Relaxed structures: W3TaB4

Biaxial strain was applied to W3TaB4 in the (100) plane. Positive strain is tensile. Indices refer to the conventional cell of the ordered crystal (Amm2). The atoms and the rest of the lattice relaxed, so that the only stress is the imposed one.

W3TaB4 (Amm2), relaxed in r2SCAN (VASP):
{"group": "Amm2", "cell": {"a": 6.209, "b": 3.195, "c": 8.527}, "sites": [["B", "2a", 0, 0, 0.7045], ["B", "2b", 0.5, 0, 0.7046], ["B", "4c", 0.2488, 0, 0.5833], ["Ta", "2b", 0.5, 0, 0.9975], ["W", "2a", 0, 0, 0.9988], ["W", "4c", 0.2463, 0, 0.2882]]}

W3TaB4 (Amm2), relaxed in PBEsol (VASP):
{"group": "Amm2", "cell": {"a": 6.186, "b": 3.185, "c": 8.504}, "sites": [["B", "2a", 0, 0, 0.7048], ["B", "2b", 0.5, 0, 0.7046], ["B", "4c", 0.2487, 0, 0.5831], ["Ta", "2b", 0.5, 0, 0.9973], ["W", "2a", 0, 0, 0.9987], ["W", "4c", 0.2463, 0, 0.2884]]}

W3TaB4 (Amm2), +1% biaxial strain in the (100) plane, relaxed in r2SCAN (VASP):
{"group": "Amm2", "cell": {"a": 6.164, "b": 3.227, "c": 8.612}, "sites": [["B", "2a", 0, 0, 0.7042], ["B", "2b", 0.5, 0, 0.7039], ["B", "4c", 0.2486, 0, 0.5839], ["Ta", "2b", 0.5, 0, 0.9977], ["W", "2a", 0, 0, 0.9992], ["W", "4c", 0.2462, 0, 0.2879]]}

W3TaB4 (Amm2), +1% biaxial strain in the (100) plane, relaxed in PBEsol (VASP):
{"group": "Amm2", "cell": {"a": 6.141, "b": 3.217, "c": 8.589}, "sites": [["B", "2a", 0, 0, 0.7046], ["B", "2b", 0.5, 0, 0.704], ["B", "4c", 0.2486, 0, 0.5836], ["Ta", "2b", 0.5, 0, 0.9975], ["W", "2a", 0, 0, 0.9991], ["W", "4c", 0.2463, 0, 0.288]]}

W3TaB4 (Amm2), +2% biaxial strain in the (100) plane, relaxed in r2SCAN (VASP):
{"group": "Amm2", "cell": {"a": 6.122, "b": 3.259, "c": 8.697}, "sites": [["B", "2a", 0, 0, 0.7039], ["B", "2b", 0.5, 0, 0.7033], ["B", "4c", 0.2485, 0, 0.5844], ["Ta", "2b", 0.5, 0, 0.998], ["W", "2a", 0, 0, 0.9995], ["W", "4c", 0.2463, 0, 0.2875]]}

W3TaB4 (Amm2), +2% biaxial strain in the (100) plane, relaxed in PBEsol (VASP):
{"group": "Amm2", "cell": {"a": 6.098, "b": 3.249, "c": 8.674}, "sites": [["B", "2a", 0, 0, 0.7043], ["B", "2b", 0.5, 0, 0.7035], ["B", "4c", 0.2484, 0, 0.5841], ["Ta", "2b", 0.5, 0, 0.9978], ["W", "2a", 0, 0, 0.9994], ["W", "4c", 0.2463, 0, 0.2877]]}

W3TaB4 (Amm2), +3% biaxial strain in the (100) plane, relaxed in r2SCAN (VASP):
{"group": "Amm2", "cell": {"a": 6.079, "b": 3.291, "c": 8.783}, "sites": [["B", "2a", 0, 0, 0.7036], ["B", "2b", 0.5, 0, 0.7027], ["B", "4c", 0.2483, 0, 0.585], ["Ta", "2b", 0.5, 0, 0.9982], ["W", "2a", 0, 0, 0.9998], ["W", "4c", 0.2463, 0, 0.2871]]}

W3TaB4 (Amm2), +3% biaxial strain in the (100) plane, relaxed in PBEsol (VASP):
{"group": "Amm2", "cell": {"a": 6.053, "b": 3.281, "c": 8.759}, "sites": [["B", "2a", 0, 0, 0.7041], ["B", "2b", 0.5, 0, 0.7029], ["B", "4c", 0.2482, 0, 0.5846], ["Ta", "2b", 0.5, 0, 0.998], ["W", "2a", 0, 0, 0.9998], ["W", "4c", 0.2464, 0, 0.2873]]}

W3TaB4 (Amm2), +3% biaxial strain in the (100) plane, other dimensions held, relaxed in r2SCAN (VASP):
{"group": "Amm2", "cell": {"a": 6.209, "b": 3.291, "c": 8.783}, "sites": [["B", "2a", 0, 0, 0.7034], ["B", "2b", 0.5, 0, 0.7033], ["B", "4c", 0.2485, 0, 0.5847], ["Ta", "2b", 0.5, 0, 0.9983], ["W", "2a", 0, 0, 0.9998], ["W", "4c", 0.2458, 0, 0.2871]]}

W3TaB4 (Amm2), +3% biaxial strain in the (100) plane, other dimensions held, relaxed in PBEsol (VASP):
{"group": "Amm2", "cell": {"a": 6.186, "b": 3.281, "c": 8.759}, "sites": [["B", "2a", 0, 0, 0.7039], ["B", "2b", 0.5, 0, 0.7034], ["B", "4c", 0.2484, 0, 0.5844], ["Ta", "2b", 0.5, 0, 0.9981], ["W", "2a", 0, 0, 0.9997], ["W", "4c", 0.2459, 0, 0.2873]]}
